Relaxed structures: Si0.5Ge0.5/Ge on Ge(110)

Each layer is strained to the substrate's lattice, and an alloy is one quasirandom cell.

A superlattice of the two layers (Ge96Si32), relaxed in r2SCAN:
128
Lattice="7.9903 0 0 0 11.3 0 0 0 31.4923" pbc="T T T"
Ge -0.001 0.027 1.009
Si 3.996 0.025 1.013
Ge 5.962 4.239 1.012
Ge 2.028 4.251 0.98
Ge 0.001 5.647 0.975
Si 3.995 5.646 0.981
Ge 2.029 9.915 1.016
Ge 5.962 9.927 0.985
Si 4.024 1.394 2.944
Si 7.962 1.452 2.94
Si 5.976 2.787 2.944
Ge 3.963 7.042 2.939
Ge 0.031 7.107 2.934
Ge 2.014 2.784 2.956
Si 2.016 8.49 2.954
Ge 5.974 8.486 2.966
Si 5.961 4.217 4.826
Si 2.029 9.92 4.828
Si 2.029 4.217 4.89
Ge 0 5.578 4.851
Si 3.995 5.579 4.856
Si 5.961 9.921 4.893
Ge 0 11.29 4.859
Si 3.995 11.29 4.864
Si 0.029 1.447 6.78
Si 3.965 1.394 6.782
Si 2.012 2.786 6.769
Ge 5.978 2.785 6.763
Ge 4.028 7.042 6.775
Ge 7.958 7.101 6.773
Ge 2.015 8.491 6.762
Si 5.976 8.493 6.767
Ge 0 0.047 8.734
Si 3.995 0.043 8.73
Ge 2.03 4.225 8.705
Ge 0 5.643 8.734
Si 3.995 5.639 8.729
Ge 5.96 9.921 8.706
Ge 5.961 4.225 8.761
Ge 2.03 9.921 8.761
Si 4.026 1.393 10.678
Si 7.961 1.45 10.686
Ge 2.014 2.785 10.704
Si 5.977 2.786 10.698
Ge 3.962 7.04 10.684
Ge 0.032 7.103 10.694
Si 2.016 8.493 10.699
Ge 5.974 8.49 10.706
Si 2.027 4.218 12.641
Si 5.963 4.219 12.576
Ge 0 5.576 12.611
Si 3.995 5.578 12.604
Si 2.028 9.923 12.573
Si 5.963 9.922 12.639
Ge 0 11.288 12.602
Si 3.995 11.291 12.597
Si 0.028 1.44 14.525
Si 3.966 1.412 14.499
Si 2.005 2.784 14.519
Ge 5.984 2.782 14.508
Ge 4.027 7.061 14.503
Ge 7.96 7.093 14.532
Ge 2.008 8.484 14.497
Si 5.983 8.487 14.509
Ge 0.001 0.024 16.469
Ge 3.995 0.023 16.465
Ge 1.999 4.21 16.467
Ge 5.991 4.222 16.5
Ge 0 5.645 16.505
Ge 3.995 5.643 16.5
Ge 2 9.898 16.495
Ge 5.991 9.886 16.462
Ge -0.001 1.407 18.493
Ge 3.996 1.412 18.486
Ge 1.996 2.827 18.489
Ge 5.995 2.824 18.504
Ge 0.001 7.059 18.5
Ge 3.994 7.063 18.493
Ge 1.996 8.481 18.492
Ge 5.994 8.483 18.478
Ge 0 -0.001 20.493
Ge 3.995 0 20.488
Ge 1.998 4.24 20.489
Ge 5.993 4.24 20.499
Ge 0 5.655 20.502
Ge 3.995 5.656 20.496
Ge 1.998 9.885 20.496
Ge 5.993 9.886 20.487
Ge 0 1.413 22.492
Ge 3.995 1.412 22.492
Ge 1.998 2.827 22.489
Ge 5.992 2.827 22.497
Ge 0 7.065 22.499
Ge 3.995 7.063 22.498
Ge 1.998 8.477 22.498
Ge 5.992 8.478 22.49
Ge 0 0.003 24.493
Ge 3.995 0.004 24.497
Ge 1.998 4.237 24.49
Ge 5.992 4.236 24.497
Ge 0 5.65 24.493
Ge 3.995 5.651 24.497
Ge 1.998 9.889 24.497
Ge 5.992 9.89 24.49
Ge 0 1.411 26.496
Ge 3.995 1.414 26.503
Ge 1.997 2.827 26.49
Ge 5.993 2.826 26.498
Ge 0 7.062 26.489
Ge 3.996 7.065 26.496
Ge 1.997 8.477 26.496
Ge 5.993 8.478 26.488
Ge 0 0 28.498
Ge 3.995 0 28.504
Ge 2 4.24 28.487
Ge 5.99 4.239 28.496
Ge 0 5.657 28.489
Ge 3.995 5.656 28.496
Ge 2 9.883 28.499
Ge 5.99 9.884 28.49
Ge 0.001 1.423 30.492
Ge 3.994 1.393 30.523
Ge 2.007 2.828 30.483
Ge 5.984 2.83 30.498
Ge 3.996 7.042 30.517
Ge 7.989 7.073 30.486
Ge 2.007 8.484 30.51
Ge 5.983 8.483 30.496
